Relaxed surfaces of Nb5Si3 (P63/mcm)

Miller indices refer to the conventional cell with roughly a = 7.5 Å, c = 5.2 Å. A slab's termination, or an adsorbate's site, needn't be the most stable one. Unless it was free, the lattice is the bulk crystal's, which may come from another functional.

A (10-11) slab (30 Nb and 18 Si atoms), relaxed in PBEsol with the first 19 atoms held:
48
Lattice="7.509 0 0 3.7545 8.3396 0 0 0 26.4118" pbc="T T F"
Si 2.277 2.645 10.879
Nb 4.691 1.915 11.465
Nb 6.572 6.089 11.461
Si 8.986 5.359 12.047
Nb 7.509 3.157 12.142
Nb 1.881 0.649 12.481
Si 6.709 0.649 12.481
Nb 3.754 6.481 12.82
Si 5.232 4.279 12.915
Nb 2.818 3.549 13.501
Nb 8.446 7.724 13.497
Si 6.032 6.994 14.083
Nb 7.509 4.791 14.177
Nb 5.628 2.284 14.517
Si 8.309 2.284 14.517
Nb 3.754 8.116 14.856
Si 9.786 5.913 14.95
Nb 2.818 1.019 15.533
Nb 4.691 5.183 15.537
Nb 6.617 3.037 7.753
Si 1.502 2.113 7.953
Nb 8.081 6.878 8.143
Nb 3.836 8.238 8.062
Si 2.978 5.777 8.347
Nb 5.641 5.757 8.647
Si 5.197 1.01 8.693
Nb 3.792 3.218 8.692
Nb 8.433 4.442 9.382
Nb 2.774 0.346 9.487
Nb 7.46 1.527 10.067
Si 5.99 3.747 10.143
Si 4.52 7.396 10.472
Nb 9.369 7.397 10.467
Nb 3.721 4.845 10.77
Si 5.211 0.266 16.126
Nb 7.471 6.456 16.224
Si 6.753 3.869 16.461
Nb 1.91 4.019 16.709
Nb 7.49 1.422 16.885
Si 5.206 7.567 17.032
Nb 4.586 2.688 17.292
Nb 10.259 6.804 17.522
Si 2.235 1.872 18.138
Nb 5.462 5.287 18.223
Nb 7.475 8.056 18.33
Si 8.182 5.521 18.603
Si 5.886 0.882 18.823
Nb 7.345 3.085 18.843
